Relaxed structures from a DFT study of C on Si's site next to N on O's site in SiO2 (P3221)

They can include metastable forms, forms that only their symmetry keeps from distorting, and reference structures, such as a clean host or a free molecule. Many lattices were held, and may come from another functional. Learned potentials proposed many of the starting structures, and made any amorphous part.

A supercell with the defect (1 C, 1 N, 95 O and 47 Si atoms, net moment 1 μB), relaxed in HSE06:
144
Lattice="-12.2981 4.2602 0 -2.4596 -12.7805 0 7.3788 4.2602 10.8321" pbc="T T T"
C -13.533 -6.295 0.005
Si -3.606 -6.299 0.011
Si -6.077 -2.006 0.002
Si -10.976 -1.933 0.001
Si -8.549 2.285 0.032
O -12.26 -6.076 0.518
O -4.586 -10.312 0.581
O -9.518 -1.712 0.644
O -4.627 -1.721 0.641
O -7.221 -6.072 0.732
O -2.195 -5.988 0.714
O -11.997 2.489 0.656
O -7.089 2.533 0.666
O -2.051 -11.056 1.017
O -9.774 -6.722 1.031
O -4.693 -6.755 1.108
O -2.165 -2.51 1.14
O -7.079 -2.515 1.16
O -11.997 -2.396 1.159
O -9.538 1.757 1.192
O -4.614 1.781 1.155
Si -3.519 -10.773 1.694
Si -11.217 -6.48 1.703
Si -6.12 -6.529 1.813
Si -1.144 -6.465 1.836
Si -8.535 -2.259 1.8
Si -3.608 -2.223 1.786
Si -10.997 1.999 1.828
Si -6.07 2.012 1.807
O -9.098 -3.634 2.416
O -4.146 -3.59 2.437
O -6.594 0.627 2.443
O -1.548 0.645 2.415
O -6.562 -7.917 2.498
O -1.607 -7.852 2.495
O -11.623 -7.839 2.457
O 0.779 -3.637 2.475
O -3.439 -9.643 2.837
O -11.084 -5.297 2.805
O -6.004 -5.385 2.942
O -3.486 -1.074 2.909
O -1.097 -5.363 3.008
O -8.448 -1.155 2.972
O 1.37 -1.158 3.003
O -5.994 3.115 2.981
Si -10.085 -4.256 3.533
Si -7.521 -8.532 3.639
Si -2.573 -8.517 3.593
Si -5.063 -4.25 3.583
Si -0.151 -4.235 3.649
Si -7.521 -0.004 3.605
Si -2.533 0.05 3.557
Si -9.995 4.246 3.648
O -10.949 -3.089 4.233
O -6.004 -3.129 4.249
O -3.472 1.198 4.187
O -8.455 -7.386 4.264
O -3.554 -7.425 4.266
O -1.094 -3.099 4.286
O -8.465 1.12 4.26
O 1.354 1.076 4.354
O -9.186 -4.942 4.685
O -4.102 -4.888 4.71
O -8.987 3.619 4.75
O -1.674 -9.171 4.757
O 0.783 -4.859 4.806
O -6.587 -0.623 4.764
O -1.668 -0.592 4.758
O -4.165 3.63 4.824
Si -3.632 -6.266 5.393
Si 1.293 -6.258 5.422
Si -8.576 -6.247 5.396
Si -6.09 -2.012 5.405
Si -1.186 -1.971 5.432
Si -8.532 2.226 5.432
Si -3.61 2.241 5.412
Si 1.3 2.256 5.45
O -2.186 -6.037 6.061
O -7.142 -5.917 6.062
O -9.559 -1.766 6.092
O -4.646 -1.762 6.063
O 0.259 -1.726 6.09
O -2.164 2.516 6.062
O 2.762 2.519 6.067
O -7.1 2.361 6.154
O -4.677 -6.674 6.55
O -7.101 -2.527 6.547
O -4.611 1.669 6.545
O 0.276 -6.772 6.566
O -2.203 -2.464 6.589
O 2.709 -2.498 6.556
O 0.304 1.822 6.638
O -7.091 6.014 6.572
Si -1.173 -6.525 7.218
Si -6.12 -6.415 7.215
Si -8.535 -2.279 7.231
Si 1.27 -2.253 7.225
Si -3.649 -2.198 7.247
Si 3.757 1.995 7.223
Si -1.169 2.05 7.24
Si -6.031 1.909 7.278
O 3.223 0.608 7.839
O -4.16 4.97 7.844
O -1.688 -7.9 7.876
O 3.225 -7.92 7.856
O 0.754 -3.635 7.865
O -1.671 0.666 7.878
O -4.193 -3.519 7.99
O -6.452 0.545 8.039
O -1.101 -5.404 8.376
O 3.892 -5.433 8.397
O -6.034 -5.308 8.396
O 1.356 -1.148 8.395
O -3.577 -1.042 8.36
O -5.923 3.096 8.367
O 3.836 3.09 8.403
O -1.143 3.177 8.393
Si 2.309 -8.538 9.03
Si -0.168 -4.266 9.027
Si 2.32 -0.022 9.017
Si -2.614 0.053 9.028
Si -5.045 4.286 9.002
Si -0.17 4.283 9.041
Si -5.132 -4.18 9.122
Si -7.435 -0.13 9.139
O 1.36 -7.405 9.669
O -1.114 -3.141 9.68
O 1.41 1.115 9.7
O -3.537 1.187 9.695
O -6.011 5.389 9.667
O -1.075 5.446 9.689
O 3.947 -3.232 9.776
N -6.208 -2.972 9.763
O 3.288 -0.688 10.118
O 0.788 -4.892 10.168
O -1.671 -0.609 10.152
O 0.756 3.62 10.182
O 5.717 3.635 10.186
O -4.079 3.705 10.157
O -4.207 -4.856 10.257
O -6.596 -0.798 10.38
Si 1.31 -6.27 10.814
Si -1.254 -2.011 10.822
Si 6.23 2.249 10.827
